Relaxed structures: Fm-3m Cs2TeCl6(110) on F-43m InP(110)

1 cell of Cs2TeCl6(110) on 3 of InP(110), with [1-10] along [1-1-2]; the film is strained by −1.8% and −1.8% in the plane and +1.5% along its normal. The learned potential PET-MAD placed the film on the substrate, for up to three pairs of terminations. DFT then relaxed up to 6 Å on each side of the interface, with the rest of the substrate held and the rest of the film rigid, and the same atoms of each slab alone.

The interface (30 Cl, 10 Cs, 33 In, 33 P and 5 Te atoms), relaxed in r2SCAN+rVV10:
111
Lattice="4.162 5.886 0 -8.3241 5.886 0 0 0 56" pbc="T T F"
P -2.083 4.235 7.154
P 2.079 4.235 7.154
P -2.083 10.121 7.154
In -4.165 5.468 7.815
In -0.003 5.468 7.815
In -4.165 11.354 7.815
In -2.078 2.93 9.375
In -6.24 8.816 9.375
In -2.078 8.816 9.375
P 0.002 1.466 9.475
P -4.16 7.352 9.475
P 0.002 7.352 9.475
P -2.08 4.383 11.509
P 2.082 4.383 11.509
P -2.08 10.269 11.509
In -4.16 5.865 11.569
In 0.002 5.865 11.569
In -4.16 11.752 11.569
P 0 1.472 13.615
In -2.081 2.943 13.615
In 2.081 2.943 13.615
P -4.162 7.357 13.615
P 0 7.357 13.615
In -2.081 8.829 13.615
In 0 0 15.696
P -6.243 4.414 15.696
P -2.081 4.415 15.696
P 2.081 4.415 15.696
In -4.162 5.886 15.696
In 0 5.886 15.696
P 0 1.472 17.777
In -2.081 2.943 17.777
In 2.081 2.943 17.777
P -4.162 7.357 17.777
P 0 7.357 17.777
In -2.081 8.829 17.777
In 0 0 19.858
P -6.243 4.414 19.858
P -2.081 4.415 19.858
P 2.081 4.415 19.858
In -4.162 5.886 19.858
In 0 5.886 19.858
P 0 1.472 21.939
In -2.081 2.943 21.939
In 2.081 2.943 21.939
P -4.162 7.357 21.939
P 0 7.357 21.939
In -2.081 8.829 21.939
P -2.108 4.408 24.011
In -4.187 5.894 24.017
In -0.015 5.866 23.995
In -4.157 11.731 23.973
P 2.071 4.38 24.065
P -2.082 10.256 24.068
P -0.003 1.488 26.026
In -2.098 2.917 26.087
P -4.184 7.361 26.137
P -0.033 7.35 26.066
In 2.061 2.978 26.246
In -2.101 8.834 26.237
In -4.24 11.418 27.713
In -4.157 5.446 27.793
In -0.065 5.608 27.9
P -2.072 4.13 28.284
P -2.168 10.21 28.433
P 2.033 4.296 28.464
Cl -0.58 7.529 29.785
Cl -3.691 5.725 30.725
Cs -2.179 2.71 31.741
Te -2.229 7.304 32.016
Cl -4.243 8.916 32.054
Cs -6.624 6.001 32.157
Cl -0.433 5.611 32.462
Cl -1.029 8.926 33.614
Cl 0.875 2.996 34.027
Cl 2.862 5.993 34.04
Cl -3.301 6.262 33.993
Te -0.222 1.6 35.837
Cl -2.265 3.095 35.811
Cl -6.463 5.989 35.85
Cs -4.346 8.984 35.823
Cs -0.244 6.06 35.885
Cl 0.814 3.056 37.649
Cl -3.358 6.034 37.749
Cl 2.887 6.033 37.654
Cl -1.268 8.943 37.753
Cs -2.293 3.07 39.564
Cs -6.489 6.022 39.564
Cl -0.219 6.03 39.562
Te -2.313 7.486 39.564
Cl -4.401 8.95 39.564
Cl -3.356 6.033 41.378
Cl -1.267 8.942 41.373
Cl 0.813 3.057 41.477
Cl 2.885 6.034 41.473
Te -0.232 1.6 43.288
Cl -2.32 3.064 43.288
Cl -6.462 6.03 43.286
Cs -0.245 6.022 43.288
Cs -4.374 8.956 43.288
Cl 0.791 3.058 45.131
Cl 2.908 6.029 45.134
Cl -3.339 6.039 45.204
Cl -1.295 8.938 45.206
Cs -2.386 3.124 46.915
Cs -6.404 5.972 46.932
Cl -0.224 6.013 47.043
Cl -4.406 8.966 47.049
Te -2.315 7.487 47.105
Cl -3.371 5.981 48.818
Cl -1.251 8.985 48.818

The strained slab of Fm-3m Cs2TeCl6(110) alone (30 Cl, 10 Cs and 5 Te atoms), relaxed in r2SCAN+rVV10:
45
Lattice="4.162 5.886 0 -8.3241 5.886 0 0 0 32" pbc="T T F"
Cl -3.428 5.992 6.755
Cl -1.312 8.983 6.753
Cl -0.28 6.009 8.525
Te -2.368 7.487 8.459
Cl -4.455 8.964 8.531
Cs -2.43 3.119 8.663
Cs -6.465 5.97 8.671
Cl -3.4 6.027 10.362
Cl -1.333 8.946 10.362
Cl 0.748 3.062 10.456
Cl 2.837 6.027 10.454
Te -0.288 1.601 12.293
Cl -2.362 3.078 12.303
Cl -6.535 6.012 12.303
Cs -0.332 6.05 12.253
Cs -4.402 8.928 12.254
Cl 0.757 3.057 14.094
Cl 2.83 6.034 14.098
Cl -3.414 6.034 14.193
Cl -1.325 8.944 14.197
Cs -2.35 3.071 16.008
Cs -6.545 6.022 16.008
Cl -0.276 6.031 16.007
Te -2.369 7.487 16.008
Cl -4.458 8.951 16.009
Cl -3.413 6.034 17.822
Cl -1.324 8.943 17.818
Cl 0.756 3.058 17.921
Cl 2.829 6.034 17.917
Te -0.288 1.601 19.732
Cl -2.377 3.065 19.733
Cl -6.519 6.031 19.731
Cs -0.302 6.022 19.732
Cs -4.431 8.957 19.732
Cl 0.735 3.059 21.576
Cl -3.396 6.04 21.648
Cl 2.851 6.03 21.578
Cl -1.352 8.939 21.65
Cs -2.442 3.125 23.359
Cs -6.461 5.973 23.376
Cl -0.281 6.014 23.487
Te -2.372 7.487 23.55
Cl -4.463 8.967 23.493
Cl -3.428 5.982 25.263
Cl -1.308 8.985 25.262
